Relaxed structures from a DFT study of a free-standing (011) film of 8 cation layers cut from polar orthorhombic (Pca21) ZrO2; polar axis c, with 4 H2O taken up on each face per 38 Å² cell

They can include metastable forms, forms that only their symmetry keeps from distorting, and reference structures, such as a clean host or a free molecule. Many lattices were held, and may come from another functional. Learned potentials proposed many of the starting structures, and made any amorphous part.

A film (16 H, 40 O and 16 Zr atoms), relaxed in r2SCAN+rVV10:
72
Lattice="5.2732 0 0 0 7.1749 0 0 0 34.5" pbc="T T F"
H 2.488 2.603 7.019
O 2.362 2.427 7.955
H 1.533 2.943 8.22
H 4.674 3.236 8.293
H 1.858 0.741 8.362
H 4.698 5.73 8.543
O 0.154 3.648 8.73
O 1.701 7.018 8.73
H 2.634 6.664 8.832
O 4.241 6.41 9.064
H 3.443 1.837 9.545
H 3.596 5.101 10.063
O 4.019 1.712 10.318
Zr 0.249 0.027 10.541
O 1.365 1.764 10.597
Zr 0.202 3.444 10.835
O 3.562 4.474 10.82
O 0.996 5.319 10.877
O 4.071 6.97 12.076
Zr 2.809 1.681 12.218
O 1.417 0.072 12.432
Zr 2.495 5.432 12.448
O 4.527 2.804 12.568
O 1.74 3.425 12.612
O 3.844 5.129 13.984
Zr 5.109 7.076 14.074
O 3.327 1.082 14.196
O 1.211 5.411 14.177
Zr 0.164 3.565 14.303
O 0.752 1.579 14.666
O 4.132 3.341 15.845
Zr 2.522 1.732 16.024
O 1.515 3.595 15.966
Zr 2.823 5.236 15.951
O 4.561 6.525 15.996
O 1.908 6.944 16.444
O 3.813 1.547 17.632
O 1.188 1.793 17.768
Zr 5.137 3.422 17.814
O 3.396 4.714 17.849
Zr 0.152 7.138 17.795
O 0.779 5.165 18.2
O 4.084 6.913 19.378
O 1.428 0.007 19.587
Zr 2.79 1.636 19.565
Zr 2.483 5.336 19.647
O 4.544 2.876 19.68
O 1.866 3.364 19.985
O 3.876 5.136 21.201
Zr 5.135 7.016 21.236
O 1.213 5.387 21.403
O 3.376 1.049 21.452
Zr 0.154 3.515 21.538
O 0.79 1.522 21.838
O 3.995 3.247 22.945
Zr 2.877 5.054 23.11
O 1.48 3.569 23.154
Zr 2.487 1.789 23.258
O 4.648 6.456 23.251
O 1.965 6.868 23.611
H 0.999 6.702 23.7
H 4.414 7.164 23.914
O 3.861 1.311 24.78
H 0.14 1.724 24.984
O 1.138 1.773 25.103
O 3.142 4.869 25.131
H 3.497 0.799 25.528
H 3.657 4.134 25.476
H 1.382 1.027 25.686
H 2.644 6.063 26.07
O 2.38 6.914 26.542
H 2.494 6.754 27.481

A film (16 H, 40 O and 16 Zr atoms), relaxed in r2SCAN+rVV10:
72
Lattice="5.2732 0 0 0 7.1749 0 0 0 33.7" pbc="T T F"
H 2.38 1.588 6.987
O 2.734 2.445 7.258
H 4.944 3.347 7.404
H 1.932 2.95 7.519
H 1.413 5.906 7.661
H 4.582 5.664 7.825
O 0.283 3.82 7.982
O 1.69 6.784 7.971
H 2.699 6.694 8.09
O 4.234 6.444 8.291
H 3.51 1.93 8.721
H 3.585 5.108 9.322
O 4.056 1.739 9.528
Zr 0.245 0.054 9.787
O 1.396 1.749 9.792
Zr 0.224 3.44 10.061
O 3.549 4.464 10.057
O 0.95 5.328 10.181
O 4.063 6.981 11.297
Zr 2.828 1.689 11.425
O 1.413 0.1 11.671
Zr 2.487 5.442 11.689
O 4.543 2.8 11.799
O 1.748 3.417 11.837
O 3.846 5.134 13.214
Zr 5.109 7.086 13.308
O 3.33 1.089 13.421
O 1.213 5.416 13.407
Zr 0.167 3.567 13.533
O 0.748 1.583 13.916
O 4.138 3.349 15.077
O 1.523 3.599 15.194
Zr 2.829 5.24 15.186
O 4.568 6.529 15.228
Zr 2.529 1.736 15.251
O 1.916 6.948 15.677
O 3.822 1.551 16.86
O 1.198 1.799 17.001
Zr 5.145 3.426 17.044
Zr 0.16 7.144 17.026
O 3.403 4.717 17.082
O 0.787 5.17 17.429
O 4.091 6.917 18.609
O 1.434 0.011 18.818
Zr 2.797 1.641 18.794
O 4.551 2.88 18.911
Zr 2.489 5.341 18.879
O 1.872 3.368 19.217
O 3.881 5.141 20.432
Zr 5.14 7.021 20.467
O 1.217 5.391 20.634
O 3.38 1.054 20.683
Zr 0.159 3.519 20.77
O 0.795 1.526 21.071
O 3.999 3.252 22.177
Zr 2.881 5.058 22.342
O 1.485 3.574 22.386
Zr 2.491 1.793 22.49
O 4.653 6.46 22.482
O 1.97 6.872 22.843
H 1.003 6.706 22.932
H 4.419 7.167 23.146
O 3.864 1.314 24.012
H 0.145 1.728 24.216
O 1.142 1.777 24.335
O 3.146 4.874 24.364
H 3.667 4.143 24.709
H 3.502 0.803 24.76
H 1.386 1.03 24.918
H 2.646 6.067 25.302
O 2.38 6.918 25.774
H 2.485 6.755 26.713

A film (16 H, 40 O and 16 Zr atoms), relaxed in r2SCAN+rVV10:
72
Lattice="5.2732 0 0 0 7.1749 0 0 0 33.6" pbc="T T F"
H 3.411 2.957 6.984
O 2.679 2.377 7.233
H 4.508 6.42 7.302
H 1.803 0.724 7.425
H 1.877 2.932 7.432
H 0.335 4.462 7.578
O 1.6 7.015 7.788
O 0.307 3.543 7.863
H 2.533 6.687 7.976
O 4.149 6.449 8.193
H 3.478 1.882 8.684
H 3.608 5.047 9.124
O 4.034 1.73 9.489
Zr 0.225 0.023 9.687
O 1.366 1.717 9.743
O 3.596 4.483 9.926
Zr 0.224 3.421 9.967
O 1.006 5.32 9.981
O 4.064 6.956 11.209
Zr 2.817 1.666 11.354
O 1.41 0.05 11.575
Zr 2.495 5.417 11.565
O 4.513 2.814 11.721
O 1.733 3.417 11.713
O 3.835 5.125 13.117
Zr 5.112 7.059 13.216
O 3.331 1.065 13.334
O 1.21 5.388 13.305
Zr 0.156 3.554 13.439
O 0.754 1.57 13.794
O 4.125 3.33 14.978
O 1.509 3.582 15.106
Zr 2.817 5.222 15.081
O 4.562 6.506 15.134
Zr 2.516 1.72 15.157
O 1.902 6.93 15.572
O 3.81 1.532 16.763
O 1.184 1.778 16.902
Zr 5.132 3.409 16.948
Zr 0.148 7.123 16.932
O 3.392 4.701 16.982
O 0.775 5.151 17.336
O 4.08 6.899 18.513
Zr 2.786 1.621 18.697
O 1.425 7.167 18.721
O 4.54 2.861 18.813
Zr 2.479 5.321 18.78
O 1.861 3.348 19.119
O 3.872 5.121 20.334
Zr 5.13 7.001 20.371
O 1.208 5.371 20.536
O 3.37 1.034 20.585
Zr 0.15 3.5 20.671
O 0.785 1.506 20.973
O 3.99 3.232 22.079
Zr 2.872 5.038 22.244
O 1.476 3.554 22.287
Zr 2.482 1.773 22.392
O 4.642 6.441 22.385
O 1.96 6.853 22.744
H 0.993 6.687 22.835
H 4.408 7.148 23.049
O 3.855 1.295 23.915
H 0.135 1.71 24.118
O 1.132 1.758 24.237
O 3.136 4.855 24.266
H 3.651 4.12 24.612
H 3.492 0.785 24.664
H 1.376 1.011 24.82
H 2.637 6.048 25.204
O 2.374 6.899 25.677
H 2.475 6.734 26.616
